Relaxed structures: Fd-3m ZnRh2O4(111) on P63/mmc WSe2(0001)

2 cells of ZnRh2O4(111) on 6 of WSe2(0001), with [1-10] along [1-100]; the film is strained by −5.0% and −5.0% in the plane and +5.1% along its normal. The learned potential PET-MAD placed the film on the substrate, for up to three pairs of terminations. DFT then relaxed up to 6 Å on each side of the interface, with the rest of the substrate held and the rest of the film rigid, and the same atoms of each slab alone.

The interface (80 O, 40 Rh, 48 Se, 24 W and 20 Zn atoms), relaxed in r2SCAN+rVV10:
212
Lattice="0 5.7146 0 -9.8979 0 0 0 0 64" pbc="T T F"
Se -8.242 0.946 6.762
Se -4.942 0.946 6.762
Se -1.643 0.946 6.762
Se -9.892 3.803 6.762
Se -6.592 3.803 6.762
Se -3.293 3.803 6.762
W -9.894 1.898 8.426
W -6.595 1.898 8.426
W -3.296 1.898 8.426
W -8.245 4.755 8.426
W -4.945 4.755 8.426
W -1.646 4.755 8.426
Se -8.245 0.945 10.086
Se -4.945 0.945 10.086
Se -1.646 0.945 10.086
Se -9.894 3.803 10.086
Se -6.595 3.803 10.086
Se -3.296 3.803 10.086
Se -6.599 1.905 13.402
Se -3.299 1.905 13.402
Se 0 1.905 13.402
Se -8.248 4.762 13.402
Se -4.949 4.762 13.402
Se -1.65 4.762 13.402
W -8.248 0.952 15.069
W -4.949 0.952 15.069
W -1.65 0.952 15.069
W -6.599 3.81 15.069
W -3.299 3.81 15.069
W 0 3.81 15.069
Se -6.599 1.905 16.735
Se -3.299 1.905 16.735
Se 0 1.905 16.735
Se -8.248 4.762 16.735
Se -4.949 4.762 16.735
Se -1.65 4.762 16.735
Se -8.248 0.952 19.944
Se -4.949 0.952 19.944
Se -1.65 0.952 19.944
Se -6.599 3.81 19.944
Se -3.299 3.81 19.944
Se 0 3.81 19.944
W -6.599 1.905 21.61
W -3.299 1.905 21.61
W 0 1.905 21.61
W -8.248 4.762 21.61
W -4.949 4.762 21.61
W -1.65 4.762 21.61
Se -8.248 0.952 23.276
Se -4.949 0.952 23.276
Se -1.65 0.952 23.276
Se -6.599 3.81 23.276
Se -3.299 3.81 23.276
Se 0 3.81 23.276
Se -3.325 0.037 26.534
Se -0.033 0.046 26.537
Se -1.673 2.909 26.529
Se -6.626 0.1 26.593
Se -8.241 2.909 26.594
Se -4.997 2.903 26.601
W -3.295 1.923 28.2
W -0.043 1.955 28.197
W -8.291 4.84 28.228
W -4.974 4.849 28.22
W -1.681 4.805 28.219
W -6.627 1.968 28.291
Se -3.309 0.06 29.894
Se -0.046 0.068 29.889
Se -4.829 2.948 29.918
Se -1.673 2.9 29.883
Se -8.38 2.99 29.944
Se -6.653 5.675 29.963
Rh -6.584 2.044 31.252
Zn -9.826 1.886 32.397
Zn -4.86 4.747 32.43
O -7.985 1.828 32.776
O -5.818 3.177 32.809
O -5.768 0.587 32.862
O -3.25 1.893 32.943
O -8.173 4.725 32.944
O -0.808 0.379 32.98
O -0.792 3.398 32.977
O -3.112 4.734 32.965
Rh -7.35 0.431 34.059
Rh -2.414 0.473 34.053
Rh -4.884 1.893 34.065
Rh -7.379 3.296 34.066
Rh -2.406 3.3 34.053
Rh -9.822 4.747 34.05
O -8.94 0.356 35.342
O -4.022 0.58 35.34
O -6.541 1.873 35.269
O -4.006 3.222 35.346
O -8.948 3.408 35.341
O -6.673 4.718 35.333
O -1.585 4.748 35.256
O -1.72 1.884 35.37
Zn -9.842 1.877 36.121
Zn -4.894 4.751 36.124
Rh -3.252 1.891 36.672
Rh -8.197 4.74 36.669
Zn -6.548 1.887 37.2
Zn -1.599 4.745 37.19
O -7.442 0.359 38.004
O -2.485 0.56 38.004
O -4.779 1.89 38.007
O -2.493 3.216 38.004
O -7.434 3.417 38.004
O -9.728 4.747 38.007
O -9.851 1.891 38.09
O -4.902 4.748 38.09
Rh -9.028 0.461 39.248
Rh -4.075 0.459 39.249
Rh -1.602 1.891 39.247
Rh -9.024 3.316 39.249
Rh -4.079 3.318 39.248
Rh -6.551 4.748 39.247
O -3.252 1.89 40.404
O -8.201 4.747 40.404
O -5.667 0.361 40.492
O -0.716 0.564 40.492
O -8.326 1.887 40.495
O -0.719 3.218 40.492
O -5.665 3.421 40.492
O -3.377 4.744 40.495
Zn -6.554 1.89 41.278
Zn -1.606 4.747 41.278
Rh -9.852 1.889 41.829
Rh -4.903 4.747 41.829
Zn -3.248 1.887 42.377
Zn -8.197 4.744 42.377
O -4.142 0.359 43.165
O -9.084 0.56 43.165
O -1.479 1.89 43.168
O -9.091 3.216 43.165
O -4.135 3.417 43.165
O -6.428 4.747 43.168
O -6.552 1.891 43.251
O -1.603 4.748 43.251
Rh -5.728 0.461 44.409
Rh -0.776 0.459 44.41
Rh -8.201 1.891 44.408
Rh -5.725 3.316 44.41
Rh -0.779 3.318 44.409
Rh -3.252 4.748 44.408
O -9.851 1.89 45.565
O -4.902 4.747 45.565
O -2.368 0.361 45.653
O -7.315 0.564 45.653
O -5.027 1.887 45.656
O -7.317 3.218 45.653
O -2.366 3.421 45.653
O -0.078 4.744 45.656
Zn -3.255 1.89 46.439
Zn -8.204 4.747 46.439
Rh -6.553 1.889 46.99
Rh -1.604 4.747 46.99
Zn -9.847 1.887 47.538
Zn -4.898 4.744 47.538
O -0.843 0.359 48.326
O -5.785 0.56 48.326
O -8.078 1.89 48.329
O -5.792 3.216 48.326
O -0.836 3.417 48.326
O -3.129 4.747 48.329
O -3.253 1.891 48.412
O -8.202 4.748 48.412
Rh -7.374 0.459 49.571
Rh -2.429 0.461 49.57
Rh -4.902 1.891 49.569
Rh -7.378 3.318 49.57
Rh -2.425 3.316 49.571
Rh -9.85 4.748 49.569
O -6.552 1.89 50.726
O -1.603 4.747 50.726
O -8.967 0.361 50.814
O -4.016 0.564 50.814
O -1.728 1.887 50.817
O -4.018 3.218 50.814
O -8.964 3.421 50.814
O -6.677 4.744 50.817
Zn -9.854 1.89 51.6
Zn -4.905 4.747 51.6
Rh -3.254 1.89 52.149
Rh -8.206 4.747 52.155
Zn -6.559 1.888 52.692
Zn -1.601 4.747 52.691
O -7.425 0.347 53.482
O -2.504 0.558 53.468
O -9.851 1.89 53.534
O -4.777 1.891 53.492
O -2.506 3.223 53.468
O -7.424 3.431 53.481
O -9.743 4.75 53.465
O -4.903 4.747 53.535
Rh -4.068 0.461 54.726
Rh -1.598 1.889 54.747
Rh -4.068 3.319 54.729
Rh -6.558 4.745 54.736
Rh -9.037 0.46 54.758
Rh -9.037 3.32 54.755
O -3.262 1.89 55.823
O -8.19 4.747 55.841
O -0.706 0.621 55.944
O -0.706 3.158 55.945
O -5.639 0.333 55.998
O -8.388 1.892 55.953
O -5.639 3.445 55.998
O -3.393 4.75 55.983
Zn -1.518 4.746 56.19
Zn -6.622 1.888 56.259
Rh -4.861 4.745 57.344

The strained slab of Fd-3m ZnRh2O4(111) alone (80 O, 40 Rh and 20 Zn atoms), relaxed in r2SCAN+rVV10:
140
Lattice="0 5.7146 0 -9.8979 0 0 0 0 40.32" pbc="T T F"
Rh -6.645 1.925 7.195
Zn -0.036 1.926 8.339
Zn -4.842 4.782 8.312
O -0.844 0.344 8.611
O -5.815 0.621 8.558
O -8.06 1.925 8.561
O -5.815 3.229 8.558
O -0.844 3.507 8.61
O -3.08 4.783 8.627
O -3.256 1.925 8.706
O -8.197 4.782 8.714
Rh -7.391 0.493 9.832
Rh -2.409 0.5 9.792
Rh -4.897 1.925 9.819
Rh -7.391 3.357 9.832
Rh -2.409 3.351 9.792
Rh -9.856 4.782 9.796
O -6.554 1.925 11.024
O -1.602 4.783 11.026
O -8.959 0.399 11.097
O -4.024 0.606 11.079
O -1.706 1.925 11.1
O -4.024 3.244 11.079
O -8.959 3.452 11.097
O -6.679 4.782 11.075
Zn -9.849 1.925 11.89
Zn -4.894 4.783 11.883
Rh -3.248 1.925 12.415
Rh -8.204 4.783 12.424
Zn -6.547 1.925 12.959
Zn -1.599 4.782 12.951
O -7.441 0.397 13.757
O -2.485 0.598 13.757
O -9.851 1.929 13.842
O -4.778 1.928 13.759
O -2.492 3.254 13.757
O -7.434 3.456 13.757
O -9.727 4.785 13.759
O -4.902 4.786 13.842
Rh -9.027 0.499 15
Rh -4.075 0.497 15.001
Rh -1.602 1.929 14.999
Rh -9.024 3.354 15.001
Rh -4.078 3.356 15
Rh -6.551 4.786 14.999
O -5.667 0.399 16.245
O -0.716 0.602 16.244
O -8.326 1.925 16.248
O -3.252 1.928 16.157
O -0.718 3.256 16.245
O -5.665 3.459 16.244
O -8.201 4.785 16.157
O -3.377 4.782 16.248
Zn -6.554 1.928 17.031
Zn -1.605 4.786 17.031
Rh -9.852 1.927 17.582
Rh -4.903 4.785 17.582
Zn -3.248 1.925 18.13
Zn -8.197 4.782 18.13
O -4.142 0.397 18.918
O -9.084 0.598 18.918
O -1.479 1.928 18.92
O -9.091 3.254 18.918
O -4.135 3.456 18.918
O -6.428 4.785 18.92
O -6.552 1.929 19.003
O -1.603 4.786 19.003
Rh -5.728 0.499 20.161
Rh -0.775 0.497 20.162
Rh -8.2 1.929 20.16
Rh -5.724 3.354 20.162
Rh -0.779 3.356 20.161
Rh -3.252 4.786 20.16
O -9.851 1.928 21.318
O -4.902 4.785 21.318
O -2.368 0.399 21.406
O -7.314 0.602 21.406
O -5.027 1.925 21.409
O -7.317 3.256 21.406
O -2.365 3.459 21.406
O -0.078 4.782 21.409
Zn -3.255 1.928 22.192
Zn -8.204 4.786 22.192
Rh -6.553 1.927 22.743
Rh -1.604 4.785 22.743
Zn -9.847 1.925 23.291
Zn -4.898 4.782 23.291
O -0.843 0.397 24.079
O -5.784 0.598 24.079
O -8.078 1.928 24.082
O -5.792 3.254 24.079
O -0.835 3.456 24.079
O -3.129 4.785 24.082
O -3.252 1.929 24.165
O -8.201 4.786 24.165
Rh -7.374 0.497 25.324
Rh -2.429 0.499 25.322
Rh -4.901 1.929 25.322
Rh -7.378 3.356 25.322
Rh -2.425 3.354 25.324
Rh -9.85 4.786 25.322
O -6.551 1.928 26.479
O -1.602 4.785 26.479
O -8.966 0.399 26.567
O -4.015 0.602 26.567
O -1.727 1.925 26.57
O -4.018 3.256 26.567
O -8.964 3.459 26.567
O -6.676 4.782 26.57
Zn -9.854 1.928 27.353
Zn -4.905 4.786 27.353
Rh -3.254 1.928 27.902
Rh -8.205 4.785 27.907
Zn -6.559 1.927 28.445
Zn -1.601 4.785 28.444
O -7.424 0.385 29.234
O -2.503 0.596 29.221
O -4.777 1.93 29.245
O -2.506 3.261 29.221
O -7.423 3.469 29.234
O -9.742 4.788 29.218
O -9.851 1.928 29.287
O -4.903 4.785 29.288
Rh -9.037 0.498 30.51
Rh -4.068 0.499 30.478
Rh -1.598 1.927 30.499
Rh -9.037 3.358 30.508
Rh -4.068 3.357 30.482
Rh -6.558 4.784 30.488
O -3.262 1.928 31.575
O -8.19 4.785 31.593
O -0.705 0.659 31.697
O -8.388 1.93 31.706
O -0.705 3.196 31.697
O -3.393 4.788 31.736
O -5.639 0.371 31.75
O -5.639 3.483 31.751
Zn -1.518 4.784 31.942
Zn -6.622 1.926 32.012
Rh -4.86 4.783 33.096
